Relaxed point defects in ScBiO3 (R3c)

Each is one defect in a periodic cell, named by the atoms that it adds and removes. Nearby atoms may have rearranged, and its site needn't be the most stable one. Unless it was free, the lattice is the bulk crystal's, which may come from another functional.

O in place of one Sc atom (Bi12O37Sc11, charge +3), loosely relaxed in r2SCAN:
60
Lattice="5.756 -6.6464 -4.8081 -2.878 8.308 -4.8081 5.756 6.6464 4.8081" pbc="T T T"
O 3.79 3.37 -7.897
Sc 2.859 5.073 -7.116
Bi 2.852 1.568 -6.772
O 1.84 3.822 -5.782
O 4.642 -1.149 -5.747
O 5.258 1.561 -5.677
O 4.679 4.997 -5.621
O 2.304 6.508 -5.601
Sc 5.834 3.34 -4.816
Sc 2.83 8.276 -4.728
Bi 5.653 0.063 -4.104
Bi 8.645 5.12 -4.08
Bi 2.767 4.992 -3.999
O 3.2 -0.093 -3.384
O 1.13 2.288 -3.39
O 0.535 4.996 -3.394
O -1.743 7.024 -3.37
O 6.92 2.066 -3.3
O 4.289 2.958 -3.293
O 6.882 7.916 -3.31
O 1.139 8.306 -3.26
O 3.554 9.753 -3.34
O 3.959 -2.783 -3.246
O 7.102 -1.884 -3.188
O 6.296 4.799 -3.248
O 3.758 7.017 -3.247
Sc 2.889 1.742 -2.533
Sc 8.703 1.675 -2.451
Sc 5.664 6.603 -2.379
Sc -0.016 6.731 -2.39
Sc 2.843 11.491 -2.44
Bi 0.052 3.473 -1.756
Bi 2.822 -1.672 -1.718
Bi 8.611 -1.669 -1.68
Bi 5.801 3.357 -1.695
Bi 2.885 8.284 -1.523
O 1.41 0.691 -0.968
O 7.312 6.199 -0.975
O 4.422 11.39 -0.966
O 1.902 12.924 -1.04
O 4.218 1.149 -0.896
O 10.642 1.376 -0.856
O 8.335 2.997 -0.897
O 2.385 3.2 -0.912
O 1.571 6.291 -0.867
O 5.213 8.19 -0.926
O 1.882 10.279 -0.917
O 7.77 0.154 -0.828
O 4.693 5.385 -0.82
Sc 5.766 9.986 -0.063
Sc 8.643 4.917 -0.037
Sc 2.874 4.982 0.022
Bi 2.766 1.663 0.668
Bi 5.905 6.606 0.721
Bi 8.707 1.525 0.859
O 3.76 3.399 1.468
O 6.978 4.582 1.459
O 4.194 9.684 1.461
O 3.54 6.371 1.628
O 5.825 6.937 4.008

O in place of one Sc atom (Bi12O37Sc11, charge -1), loosely relaxed in r2SCAN:
60
Lattice="5.756 -6.6464 -4.8081 -2.878 8.308 -4.8081 5.756 6.6464 4.8081" pbc="T T T"
O 3.426 3.322 -8.154
Sc 2.87 5.014 -7.183
Bi 2.888 1.62 -6.863
O 4.679 -1.205 -5.713
O 5.369 1.551 -5.736
O 1.742 3.848 -5.726
O 4.455 4.705 -5.696
O 2.405 6.548 -5.703
Sc 5.751 3.369 -4.791
Bi 5.713 0.048 -4.112
Bi 2.842 4.971 -4.08
Bi 8.712 4.992 -3.966
O 4.021 -2.86 -3.386
O 3.395 -0.142 -3.346
O 1.013 2.076 -3.271
O 6.801 2.143 -3.336
O 4.136 2.98 -3.345
O 0.515 4.812 -3.32
O -1.681 6.988 -3.326
O 1.306 7.909 -3.332
O 6.897 7.932 -3.33
O 3.343 9.806 -3.29
O 7.097 -1.971 -3.237
O 6.186 4.833 -3.236
O 3.908 7.106 -3.231
Sc 2.896 1.643 -2.442
Sc 8.585 1.681 -2.43
Sc 0.055 6.582 -2.387
Sc 2.893 11.558 -2.441
Sc 5.711 6.607 -2.321
Bi 2.919 -1.701 -1.684
Bi 8.603 -1.669 -1.675
Bi 2.851 8.25 -1.67
Bi -0.018 3.256 -1.608
Bi 5.761 3.322 -1.645
O 1.984 0.31 -0.963
O 4.444 1.271 -0.97
O 10.12 1.509 -1.004
O 8.036 3.249 -0.995
O 2.587 13.401 -0.995
O 7.569 0.427 -0.905
O 2.325 3.119 -0.864
O 4.656 5.39 -0.863
O 1.626 6.253 -0.911
O 7.295 6.291 -0.894
O 1.734 10.727 -0.858
O 4.401 11.314 -0.853
O 5.168 8.153 -0.842
Sc 5.737 0.026 0.016
Sc 2.886 4.928 0.036
Sc 8.61 4.973 -0.012
Sc 5.75 9.949 0.019
Bi 2.715 1.533 0.718
Bi 8.804 1.539 0.694
Bi 5.75 6.621 0.802
O 3.977 3.805 1.519
O 7.078 4.613 1.506
O 3.37 6.532 1.497
O 4.109 9.722 1.478
O 5.808 6.378 3.79

O in place of one Sc atom (Bi12O37Sc11, charge -3), loosely relaxed in r2SCAN:
60
Lattice="5.756 -6.6464 -4.8081 -2.878 8.308 -4.8081 5.756 6.6464 4.8081" pbc="T T T"
O 3.468 3.307 -8.139
Bi 2.93 1.663 -6.802
O 5.387 1.526 -5.75
O 4.652 -1.214 -5.707
O 1.773 3.826 -5.74
O 4.449 4.616 -5.706
O 2.453 6.557 -5.732
Sc 0.027 3.319 -4.787
Sc 5.78 3.335 -4.807
Sc 2.925 8.33 -4.791
Bi 5.764 -0.033 -4.122
Bi 2.921 4.962 -4.11
Bi 8.721 5.001 -3.964
O 7.035 -1.992 -3.375
O 4.148 2.978 -3.387
O 0.523 4.84 -3.353
O 1.298 7.901 -3.391
O 3.995 -2.859 -3.348
O 3.427 -0.161 -3.316
O 1.064 2.063 -3.281
O 6.789 2.185 -3.274
O 6.212 4.894 -3.297
O -1.719 6.961 -3.32
O 3.964 7.096 -3.289
O 3.367 9.772 -3.254
O 6.925 8.009 -3.244
Sc 5.787 -3.269 -2.393
Sc 2.931 1.629 -2.424
Sc 8.594 1.777 -2.37
Sc 0.064 6.591 -2.416
Sc 2.878 11.546 -2.41
Sc 5.731 6.639 -2.307
Bi 8.721 -1.5 -1.679
Bi 2.871 -1.63 -1.612
Bi 0.026 3.29 -1.616
Bi 5.734 3.341 -1.65
Bi 2.882 8.263 -1.649
O 2.047 0.397 -0.968
O 4.61 1.316 -0.996
O 7.958 3.321 -0.955
O 1.571 6.19 -0.955
O 7.638 0.504 -0.864
O 10.124 1.712 -0.949
O 2.456 3.132 -0.9
O 4.614 5.501 -0.875
O 5.151 8.209 -0.852
O 1.848 10.382 -0.879
O 2.27 12.873 -0.889
O 7.277 6.321 -0.834
O 4.45 11.3 -0.849
Sc 2.872 4.931 0.025
Sc 8.59 4.996 0.026
Bi 2.766 1.518 0.687
Bi 8.855 1.609 0.759
Bi 5.683 6.612 0.861
O 3.236 6.646 1.429
O 4.041 3.924 1.497
O 4.201 9.695 1.52
O 7.053 4.674 1.58
O 5.023 5.992 3.52

O in place of one Sc atom (Bi12O37Sc11, charge -5), loosely relaxed in r2SCAN:
60
Lattice="5.756 -6.6464 -4.8081 -2.878 8.308 -4.8081 5.756 6.6464 4.8081" pbc="T T T"
O 3.698 3.435 -8.303
O 3.876 0.068 -8.149
Sc 2.937 4.901 -7.17
O 1.612 4.081 -5.763
O 2.388 6.686 -5.848
O 4.423 4.607 -5.7
O 4.629 -1.194 -5.57
O 5.326 1.484 -5.599
Sc 5.663 3.28 -4.752
Bi -2.76 8.323 -4.714
Sc 2.879 8.279 -4.721
Bi 5.687 -0.025 -4.02
Bi 8.531 4.869 -3.961
Bi 2.655 4.647 -3.909
O 1.608 2.755 -3.446
O 0.41 4.976 -3.352
O 6.764 8.069 -3.447
O 4.032 -2.904 -3.341
O 6.182 4.955 -3.336
O 7.054 -1.991 -3.228
O 3.374 -0.222 -3.158
O 6.869 2.242 -3.222
O 4.205 2.93 -3.209
O 3.96 7.223 -3.205
O 1.286 7.859 -3.173
O 3.16 9.816 -3.219
Sc 8.594 1.701 -2.256
Sc -0.188 6.608 -2.3
Sc 5.781 6.735 -2.319
Sc 2.855 11.588 -2.278
Sc 2.829 1.53 -2.2
O 0.69 1.009 -2.074
Bi 0.091 3.096 -1.638
Bi 5.733 3.4 -1.605
Bi 2.771 8.22 -1.596
Bi 3.096 -1.824 -1.544
Bi 8.554 -1.684 -1.546
O 4.661 1.441 -0.877
O 8.028 3.266 -0.885
O 4.457 5.494 -0.949
O 1.643 10.304 -0.945
O 7.539 0.498 -0.795
O 7.187 6.115 -0.822
O 1.509 6.199 -0.837
O 5.329 8.149 -0.755
O 4.316 11.114 -0.825
O 2.185 12.903 -0.775
O 10.026 1.604 -0.691
O 2.487 3.102 -0.738
O 2.468 0.182 -0.485
Sc 5.731 9.953 0.036
Sc 2.819 4.96 0.1
Sc 8.57 4.975 0.087
Bi 5.673 6.492 0.811
Bi 8.562 1.653 0.903
Bi 3.089 1.686 0.954
O 4.001 3.957 1.589
O 7.033 4.553 1.592
O 3.289 6.558 1.634
O 4.327 9.459 1.587

O in place of one Sc atom (Bi12O37Sc11, charge +2, atomic moments summing to 0.9 μB), loosely relaxed in r2SCAN:
60
Lattice="5.756 -6.6464 -4.8081 -2.878 8.308 -4.8081 5.756 6.6464 4.8081" pbc="T T T"
O 3.457 3.4 -8.034
Sc 2.822 5.075 -7.122
Bi 2.844 1.663 -6.837
O 4.635 -1.157 -5.734
O 5.277 1.584 -5.711
O 1.838 3.832 -5.719
O 4.693 4.954 -5.688
O 2.293 6.5 -5.585
Sc 0.023 3.329 -4.832
Sc 5.857 3.348 -4.823
Sc 2.801 8.275 -4.734
Bi 5.64 0.076 -4.106
Bi 8.669 5.154 -4.053
Bi 2.789 5.015 -3.994
O 3.176 -0.09 -3.373
O -1.713 7.043 -3.409
O 6.903 7.894 -3.356
O 3.56 9.785 -3.356
O 6.908 2.067 -3.301
O 1.139 2.281 -3.339
O 4.298 2.957 -3.308
O 6.307 4.779 -3.257
O 0.555 4.968 -3.344
O 3.879 7.022 -3.276
O 3.911 -2.774 -3.209
O 7.074 -1.866 -3.189
O 1.343 8.066 -3.209
Sc 2.932 1.748 -2.487
Sc 8.688 1.687 -2.452
Sc 5.703 6.588 -2.394
Sc 0.001 6.731 -2.385
Sc 2.843 11.506 -2.41
Bi 2.803 -1.652 -1.696
Bi 8.622 -1.674 -1.692
Bi 5.792 3.338 -1.69
Bi 0.096 3.475 -1.71
Bi 2.872 8.232 -1.558
O 1.289 0.653 -1.044
O 10.6 1.306 -0.962
O 7.306 6.136 -0.973
O 1.88 10.237 -0.972
O 1.9 12.903 -0.97
O 4.287 1.151 -0.924
O 8.322 2.98 -0.867
O 2.397 3.216 -0.91
O 5.328 8.195 -0.936
O 4.431 11.405 -0.92
O 7.767 0.165 -0.846
O 4.676 5.408 -0.844
O 1.555 6.288 -0.839
Sc 8.634 4.91 -0.014
Sc 2.889 4.986 0.033
Bi 5.923 6.627 0.689
Bi 2.765 1.72 0.784
Bi 8.642 1.505 0.879
O 3.816 3.591 1.5
O 6.973 4.589 1.497
O 4.214 9.687 1.501
O 3.512 6.419 1.624
O 5.751 6.91 3.926

O in place of one Sc atom (Bi12O37Sc11, charge -2, atomic moments summing to 0.9 μB), loosely relaxed in r2SCAN:
60
Lattice="5.756 -6.6464 -4.8081 -2.878 8.308 -4.8081 5.756 6.6464 4.8081" pbc="T T T"
O 3.448 3.318 -8.147
Bi 2.904 1.62 -6.844
O 4.663 -1.2 -5.71
O 5.366 1.539 -5.743
O 1.758 3.839 -5.737
O 4.451 4.685 -5.726
O 2.411 6.565 -5.727
Sc 0.004 3.322 -4.788
Sc 5.75 3.358 -4.799
Bi 5.718 0.025 -4.117
Bi 2.86 4.979 -4.091
Bi 8.691 4.968 -3.959
O 3.998 -2.865 -3.385
O 4.14 3.008 -3.382
O 1.303 7.906 -3.356
O 7.061 -1.985 -3.288
O 3.401 -0.145 -3.337
O 1.05 2.087 -3.269
O 6.805 2.171 -3.314
O 0.532 4.832 -3.345
O 6.191 4.89 -3.307
O -1.702 6.957 -3.325
O 3.926 7.105 -3.257
O 6.904 7.971 -3.296
O 3.352 9.789 -3.269
Sc 5.722 -3.289 -2.386
Sc 2.938 1.653 -2.419
Sc 8.595 1.7 -2.392
Sc 0.057 6.577 -2.402
Sc 2.873 11.542 -2.424
Sc 5.715 6.622 -2.324
Bi 8.555 -1.661 -1.684
Bi 2.868 8.258 -1.669
Bi 2.868 -1.618 -1.637
Bi -0.004 3.243 -1.607
Bi 5.768 3.334 -1.648
O 2.111 0.402 -0.965
O 4.617 1.352 -1.017
O 10.13 1.582 -0.979
O 8.01 3.278 -0.98
O 7.597 0.452 -0.888
O 2.396 3.137 -0.873
O 4.625 5.472 -0.863
O 1.594 6.232 -0.917
O 7.287 6.295 -0.881
O 5.17 8.193 -0.853
O 1.771 10.559 -0.878
O 2.355 13.115 -0.92
O 4.403 11.307 -0.842
Sc 5.767 0.04 0.008
Sc 2.886 4.94 0.031
Sc 8.601 4.976 0.006
Bi 2.734 1.536 0.714
Bi 8.83 1.572 0.711
Bi 5.729 6.635 0.819
O 3.982 3.844 1.524
O 7.043 4.646 1.54
O 3.335 6.555 1.498
O 4.157 9.692 1.502
O 5.638 6.092 3.75

O in place of one Sc atom (Bi12O37Sc11, charge -4, atomic moments summing to 0.9 μB), loosely relaxed in r2SCAN:
60
Lattice="5.756 -6.6464 -4.8081 -2.878 8.308 -4.8081 5.756 6.6464 4.8081" pbc="T T T"
O 3.654 3.388 -8.323
O 3.879 0.172 -8.198
Sc 2.924 4.878 -7.166
O 2.391 6.656 -5.835
O 1.594 4.072 -5.748
O 4.39 4.576 -5.69
O 4.621 -1.173 -5.593
O 5.37 1.494 -5.603
Sc 5.666 3.289 -4.745
Sc 2.877 8.26 -4.722
Bi -2.752 8.352 -4.726
Bi 5.697 -0.018 -4.034
Bi 8.541 4.913 -3.978
Bi 2.653 4.633 -3.91
O 6.847 8.051 -3.485
O 1.568 2.724 -3.419
O 4.021 -2.918 -3.338
O 6.183 4.942 -3.324
O 0.379 4.962 -3.329
O 7.055 -2.021 -3.224
O 3.373 -0.221 -3.152
O 6.875 2.239 -3.216
O 4.196 2.914 -3.201
O 3.975 7.235 -3.193
O 1.296 7.862 -3.181
O 3.153 9.829 -3.222
Sc 8.593 1.683 -2.255
Sc -0.187 6.634 -2.316
Sc 5.815 6.742 -2.344
Sc 2.866 11.608 -2.291
Sc 2.818 1.52 -2.177
O 0.661 0.996 -1.989
Bi 8.539 -1.684 -1.564
Bi 0.078 3.151 -1.645
Bi 5.734 3.393 -1.61
Bi 2.783 8.223 -1.606
Bi 3.093 -1.832 -1.548
O 4.482 5.493 -0.933
O 1.516 6.191 -0.853
O 1.657 10.407 -0.897
O 7.532 0.477 -0.802
O 4.618 1.426 -0.841
O 8.052 3.227 -0.846
O 7.185 6.094 -0.84
O 5.321 8.149 -0.789
O 4.321 11.125 -0.83
O 2.258 13.02 -0.794
O 10.046 1.551 -0.677
O 2.471 3.102 -0.734
O 2.417 0.17 -0.455
Sc 5.714 9.939 0.035
Sc 2.816 4.955 0.097
Sc 8.576 4.978 0.087
Bi 5.677 6.475 0.781
Bi 8.575 1.644 0.891
Bi 3.107 1.678 0.956
O 4.01 3.954 1.584
O 7.034 4.562 1.578
O 3.283 6.542 1.634
O 4.302 9.466 1.589

O in place of one Bi atom (Bi11O37Sc12, charge +1), loosely relaxed in r2SCAN:
60
Lattice="5.756 -6.6464 -4.8081 -2.878 8.308 -4.8081 5.756 6.6464 4.8081" pbc="T T T"
O 3.887 0.543 -8.074
Sc 2.877 4.816 -7.279
O 2.886 0.987 -7.168
O 4.433 4.615 -5.798
O 2.458 6.599 -5.789
O 4.709 -1.218 -5.689
O 5.414 1.468 -5.667
O 1.703 3.982 -5.698
Sc 2.872 -1.597 -4.793
Sc 0.024 3.331 -4.798
Sc 5.668 3.267 -4.843
Bi 2.853 5.028 -4.163
Bi 8.54 4.917 -4.138
Bi 5.757 -0.006 -4.036
O 6.304 -4.912 -3.767
O 7.03 -2.052 -3.355
O 6.267 4.883 -3.352
O 3.408 9.938 -3.35
O 3.911 -2.934 -3.342
O 3.464 -0.172 -3.29
O 1.01 2.08 -3.294
O 6.791 2.19 -3.286
O 4.15 3.025 -3.32
O 0.48 4.841 -3.267
O 4.107 7.272 -3.333
O 1.349 7.921 -3.344
O 7.473 7.787 -3.148
Sc 2.871 1.642 -2.457
Sc 8.581 1.647 -2.434
Sc 5.772 6.61 -2.296
Sc 0.089 6.668 -2.29
Bi 2.956 -1.74 -1.669
Bi 8.512 -1.674 -1.717
Bi 5.702 3.327 -1.691
Bi -0.042 3.36 -1.657
Bi 2.924 8.301 -1.709
O 1.875 0.37 -0.972
O 7.503 0.516 -0.964
O 10.151 1.265 -1.011
O 4.464 1.377 -0.967
O 2.368 3.166 -0.956
O 4.602 5.461 -0.976
O 1.633 6.28 -0.967
O 5.229 8.163 -0.861
O 1.775 10.451 -0.893
O 4.412 11.29 -0.878
O 2.33 13.171 -0.866
O 8.107 3.181 -0.831
O 7.177 6.158 -0.798
Sc 0.031 0.116 -0.154
Sc 5.739 0.04 -0.018
Sc 2.851 4.973 -0.024
Bi 2.799 1.708 0.683
Bi 8.533 1.718 0.693
Bi 5.728 6.649 0.768
O 3.282 6.525 1.446
O 3.925 3.794 1.486
O 4.084 9.703 1.497
O 7.081 4.682 1.576
Sc 5.733 3.387 2.407

O in place of one Bi atom (Bi11O37Sc12, charge -1), loosely relaxed in r2SCAN:
60
Lattice="5.756 -6.6464 -4.8081 -2.878 8.308 -4.8081 5.756 6.6464 4.8081" pbc="T T T"
O 3.994 0.615 -8.164
Sc 2.87 4.839 -7.269
O 2.94 1 -7.204
O 4.429 4.601 -5.797
O 2.487 6.586 -5.778
O 4.692 -1.21 -5.692
O 5.421 1.484 -5.669
O 1.696 3.99 -5.689
Sc 2.866 -1.604 -4.787
Sc 0.014 3.323 -4.784
Sc 5.682 3.281 -4.838
Bi 2.86 5.033 -4.167
Bi 5.755 -0.001 -4.059
Bi 8.537 4.961 -4.124
O 6.285 -4.849 -3.786
O 3.915 -2.911 -3.322
O 7.031 -2.036 -3.33
O 3.426 -0.171 -3.295
O 1.044 2.096 -3.296
O 6.809 2.203 -3.281
O 4.153 2.994 -3.324
O 0.482 4.852 -3.264
O 6.189 4.882 -3.347
O 4.11 7.269 -3.336
O 1.366 7.881 -3.335
O 3.372 9.919 -3.347
O 7.474 7.675 -3.197
Sc 2.873 1.633 -2.449
Sc 8.596 1.662 -2.421
Sc 5.794 6.615 -2.31
Sc 0.049 6.669 -2.311
Bi 2.922 -1.748 -1.666
Bi 8.528 -1.654 -1.71
Bi -0.04 3.331 -1.667
Bi 5.683 3.338 -1.702
Bi 2.929 8.298 -1.729
O 1.847 0.403 -0.975
O 7.494 0.526 -0.95
O 10.131 1.238 -0.981
O 4.46 1.343 -0.976
O 4.565 5.507 -0.956
O 2.394 3.174 -0.94
O 1.594 6.269 -0.939
O 5.262 8.175 -0.873
O 1.766 10.462 -0.893
O 4.412 11.251 -0.894
O 2.369 13.185 -0.903
O 8.141 3.179 -0.83
O 7.153 6.113 -0.797
Sc 0.029 0.108 -0.096
Sc 5.728 0.043 -0.027
Sc 2.847 4.98 -0.011
Bi 2.773 1.7 0.683
Bi 8.556 1.709 0.694
Bi 5.72 6.651 0.756
O 3.93 3.824 1.499
O 3.251 6.53 1.465
O 4.14 9.646 1.512
O 7.081 4.649 1.573
Sc 5.725 3.372 2.425

O in place of one Bi atom (Bi11O37Sc12, charge -3), loosely relaxed in r2SCAN:
60
Lattice="5.756 -6.6464 -4.8081 -2.878 8.308 -4.8081 5.756 6.6464 4.8081" pbc="T T T"
Sc 2.951 1.699 -9.51
Sc 2.907 4.9 -7.196
O 4.68 -1.15 -5.728
O 5.473 1.531 -5.68
O 1.739 3.967 -5.682
O 4.499 4.643 -5.73
O 2.489 6.573 -5.653
Sc 0.062 3.329 -4.774
Sc 5.777 3.326 -4.799
Sc 2.916 -1.588 -4.747
Sc 2.895 8.346 -4.733
Bi 5.795 0.031 -4.093
Bi 2.878 5.013 -4.081
Bi 8.712 5.167 -4.063
O 6.413 7.743 -3.987
O -1.415 6.98 -3.787
O 6.296 -4.918 -3.603
O 4.011 -2.788 -3.278
O 7.069 -2.004 -3.286
O 3.409 -0.114 -3.286
O 1.109 2.145 -3.276
O 6.875 2.165 -3.261
O 4.237 2.949 -3.28
O 1.346 8.005 -3.251
O 3.444 9.872 -3.281
O 6.193 4.848 -3.248
O 0.578 4.858 -3.248
O 3.891 7.106 -3.174
O 7.59 7.442 -3.14
Sc 2.92 1.655 -2.402
Sc 8.68 1.696 -2.375
Sc -0.04 6.694 -2.4
Sc 5.808 6.651 -2.306
Sc 2.874 11.622 -2.348
Bi 5.769 3.35 -1.666
Bi 2.889 -1.672 -1.597
Bi 8.645 -1.64 -1.62
Bi 0.024 3.309 -1.64
Bi 2.841 8.26 -1.612
O 1.807 0.496 -0.977
O 2.394 13.195 -0.953
O 7.543 0.56 -0.87
O 4.466 1.285 -0.897
O 10.244 1.353 -0.949
O 2.453 3.202 -0.897
O 8.188 3.236 -0.857
O 4.633 5.479 -0.854
O 1.631 6.268 -0.903
O 5.299 8.178 -0.852
O 1.798 10.505 -0.881
O 4.474 11.289 -0.87
O 7.216 6.138 -0.769
Sc 2.882 4.981 0.067
Bi 2.812 1.673 0.721
Bi 8.633 1.75 0.73
Bi 5.779 6.63 0.776
O 3.977 3.805 1.526
O 3.328 6.553 1.523
O 4.225 9.675 1.547
O 7.11 4.629 1.594

O in place of one Bi atom (Bi11O37Sc12, charge -5), loosely relaxed in r2SCAN:
60
Lattice="5.756 -6.6464 -4.8081 -2.878 8.308 -4.8081 5.756 6.6464 4.8081" pbc="T T T"
O 3.37 3.343 -8.331
Sc 2.84 4.944 -7.178
O 4.668 -1.167 -5.737
O 5.363 1.526 -5.705
O 4.514 4.708 -5.687
O 1.822 3.936 -5.637
O 2.46 6.571 -5.635
Sc 0.111 3.335 -4.783
Sc 5.79 3.313 -4.843
Sc 2.858 8.361 -4.765
Sc 2.937 -1.606 -4.683
Sc 8.507 8.24 -4.452
Bi 5.718 0.055 -4.092
O -1.168 6.866 -4.062
O 6.417 8.007 -4.077
Bi 2.931 5.058 -4.043
Bi 8.72 5.204 -3.91
O 3.422 -0.007 -3.407
O 4.025 -2.808 -3.337
O 1.139 2.142 -3.268
O 6.846 2.222 -3.32
O 4.23 3.038 -3.253
O 6.265 4.917 -3.31
O 3.994 7.14 -3.258
O 3.377 9.846 -3.283
O 7.026 -1.987 -3.247
O 0.577 4.827 -3.229
O 1.38 7.938 -3.218
O 8.192 7.003 -2.802
Sc 2.938 1.661 -2.408
Sc 8.635 1.742 -2.422
Sc -0.021 6.651 -2.388
Sc 6.139 6.836 -2.437
Sc 2.819 11.582 -2.301
Bi 5.813 3.528 -1.684
Bi 2.928 8.215 -1.658
Bi 0.009 3.212 -1.641
Bi 8.602 -1.545 -1.547
Bi 2.689 -1.651 -1.395
O 1.728 0.514 -0.975
O 7.416 0.632 -0.992
O 10.198 1.384 -0.965
O 8.174 3.316 -0.99
O 1.772 10.37 -0.975
O 4.567 11.278 -0.966
O 4.399 1.281 -0.877
O 4.537 5.506 -0.861
O 1.592 6.276 -0.898
O 5.463 8.201 -0.943
O 2.355 13.117 -0.859
O 2.399 3.191 -0.845
O 7.112 5.956 -0.734
Sc 2.825 4.978 0.112
Bi 2.738 1.646 0.71
Bi 8.573 1.742 0.666
Bi 5.718 6.598 0.725
O 3.27 6.565 1.533
O 4.287 9.561 1.48
O 3.957 3.839 1.555
O 7.037 4.69 1.665

O in place of one Bi atom (Bi11O37Sc12, charge -2, atomic moments summing to 0.9 μB), loosely relaxed in r2SCAN:
60
Lattice="5.756 -6.6464 -4.8081 -2.878 8.308 -4.8081 5.756 6.6464 4.8081" pbc="T T T"
O 3.603 -0.01 -7.745
Sc 2.843 4.889 -7.207
O 1.704 4.003 -5.666
O 4.421 4.677 -5.718
O 2.399 6.622 -5.715
O 4.77 -1.272 -5.565
O 5.327 1.463 -5.63
Sc 2.883 -1.625 -4.791
Sc 0.04 3.336 -4.785
Sc 5.618 3.255 -4.827
Sc 8.502 8.338 -4.69
Bi 8.512 4.796 -4.145
Bi 2.824 5.091 -4.092
Bi 5.766 -0.034 -4.012
O -1.28 7.32 -3.879
O 6.237 -4.902 -3.644
O 6.819 8.027 -3.587
O 3.939 -2.817 -3.268
O 7.039 -2.021 -3.277
O 3.391 -0.12 -3.287
O 1.066 2.153 -3.312
O 6.829 2.246 -3.302
O 4.173 3.079 -3.276
O 6.299 4.919 -3.333
O 3.994 7.172 -3.286
O 3.353 9.87 -3.287
O 0.464 4.843 -3.222
O 1.344 7.912 -3.25
Sc 2.884 1.68 -2.433
Sc 8.593 1.675 -2.387
Sc 5.866 6.774 -2.389
Sc -0.048 6.639 -2.286
Bi 2.867 -1.656 -1.658
Bi 8.573 -1.653 -1.652
Bi 5.767 3.407 -1.671
Bi 2.868 8.245 -1.682
Bi 0.01 3.275 -1.627
O 1.766 0.541 -1.02
O 10.168 1.291 -0.995
O 7.476 0.556 -0.909
O 4.447 1.375 -0.948
O 2.347 3.228 -0.906
O 8.162 3.261 -0.937
O 4.606 5.506 -0.91
O 7.232 6.187 -0.854
O 1.586 6.281 -0.895
O 5.299 8.198 -0.889
O 1.693 10.403 -0.946
O 4.389 11.244 -0.883
O 2.356 13.101 -0.836
Sc 5.694 0.081 0.03
Sc 2.871 5.004 0.042
Bi 8.599 1.644 0.725
Bi 2.691 1.664 0.673
Bi 5.762 6.648 0.704
O 3.935 3.846 1.54
O 7.046 4.642 1.534
O 3.263 6.545 1.502
O 4.111 9.654 1.467
Sc 5.723 3.343 2.411

O in place of one Bi atom (Bi11O37Sc12, charge -4, atomic moments summing to 0.9 μB), loosely relaxed in r2SCAN:
60
Lattice="5.756 -6.6464 -4.8081 -2.878 8.308 -4.8081 5.756 6.6464 4.8081" pbc="T T T"
Sc 2.822 1.657 -9.379
O 3.396 3.365 -8.365
Sc 2.853 4.928 -7.19
O 4.654 -1.145 -5.753
O 5.419 1.532 -5.701
O 4.513 4.683 -5.711
O 1.787 3.95 -5.65
O 2.471 6.572 -5.639
Sc 0.09 3.333 -4.772
Sc 5.777 3.319 -4.816
Sc 2.876 8.358 -4.759
Sc 2.93 -1.604 -4.682
Bi 5.728 0.05 -4.095
Bi 2.911 5.035 -4.061
Bi 8.681 5.182 -4.003
O -1.228 6.907 -3.997
O 6.459 7.899 -4.025
O 3.435 -0.044 -3.36
O 4.017 -2.829 -3.33
O 7.051 -1.996 -3.259
O 1.117 2.138 -3.269
O 6.851 2.195 -3.287
O 4.226 3.004 -3.269
O 6.237 4.883 -3.281
O 3.4 9.864 -3.281
O 0.588 4.834 -3.24
O 3.971 7.141 -3.219
O 1.375 7.966 -3.236
O 7.998 7.155 -2.918
Sc 2.931 1.655 -2.409
Sc 8.647 1.714 -2.395
Sc -0.015 6.664 -2.402
Sc 5.977 6.761 -2.377
Sc 2.842 11.602 -2.328
Bi 5.791 3.452 -1.674
Bi 8.606 -1.603 -1.599
Bi 0.005 3.255 -1.641
Bi 2.896 8.232 -1.645
Bi 2.708 -1.643 -1.408
O 1.75 0.5 -0.989
O 10.226 1.36 -0.957
O 7.477 0.593 -0.937
O 4.424 1.286 -0.887
O 2.419 3.195 -0.868
O 8.172 3.265 -0.912
O 4.576 5.509 -0.88
O 1.607 6.264 -0.923
O 5.386 8.192 -0.895
O 1.797 10.466 -0.891
O 4.522 11.285 -0.918
O 2.394 13.155 -0.912
O 7.149 6.014 -0.742
Sc 2.848 4.99 0.076
Bi 2.761 1.662 0.712
Bi 8.622 1.741 0.707
Bi 5.738 6.616 0.75
O 3.962 3.823 1.537
O 3.293 6.564 1.512
O 4.253 9.613 1.516
O 7.073 4.669 1.655

Sc in place of one O atom (Bi12O35Sc13, charge +1), loosely relaxed in r2SCAN:
60
Lattice="5.756 -6.6464 -4.8081 -2.878 8.308 -4.8081 5.756 6.6464 4.8081" pbc="T T T"
Sc 2.859 1.711 -9.509
O 3.13 3.417 -8.211
O 3.944 0.411 -7.943
Sc 1.426 2.924 -7.091
Bi 3.253 1.15 -5.869
O 5.529 1.672 -5.908
O 4.545 4.772 -5.939
O 2.271 6.463 -5.77
O 4.859 -1.466 -5.587
Sc 5.739 3.449 -4.938
Sc 2.736 8.196 -4.886
Sc 2.945 -1.712 -4.721
Bi 2.699 4.65 -4.246
Bi 5.816 0.172 -4.108
Bi 8.56 5.033 -4.063
O 4.186 2.776 -3.485
O 6.998 7.964 -3.456
O 3.114 9.979 -3.472
O 7.103 -1.733 -3.378
O 6.891 2.272 -3.406
O 6.171 4.918 -3.391
O 4.098 7.518 -3.394
O 1.305 7.911 -3.356
O 1.102 2.047 -3.273
O 0.542 4.779 -3.258
O 3.375 -0.35 -3.11
O 3.844 -3.228 -2.944
Sc 5.949 -3.045 -2.484
Sc 8.651 1.674 -2.471
Sc 5.715 6.719 -2.457
Sc 2.889 1.546 -2.368
Sc 0.072 6.542 -2.406
Bi 5.744 3.361 -1.824
Bi 2.787 8.365 -1.782
Bi 8.756 -1.526 -1.69
Bi 2.837 -1.799 -1.536
Bi 0.045 3.125 -1.465
O 7.297 0.514 -1.16
O 5.766 8.479 -1.121
O 10.1 1.225 -0.963
O 4.655 5.678 -0.954
O 1.778 10.514 -0.968
O 4.383 1.318 -0.897
O 2.434 3.245 -0.901
O 8.022 3.212 -0.926
O 7.332 6.096 -0.941
O 1.616 6.431 -0.919
O 4.406 11.189 -0.871
O 2.451 13.202 -0.88
O 1.751 0.567 -0.804
Sc 2.915 5.086 -0.056
Sc 5.589 9.942 0.27
Bi 8.12 1.576 0.517
Bi 2.899 1.719 0.72
Bi 5.85 6.522 0.741
O 3.457 6.6 1.429
O 3.969 3.945 1.486
O 7.045 4.629 1.495
O 4.158 9.687 1.612
Sc 5.708 3.37 2.422
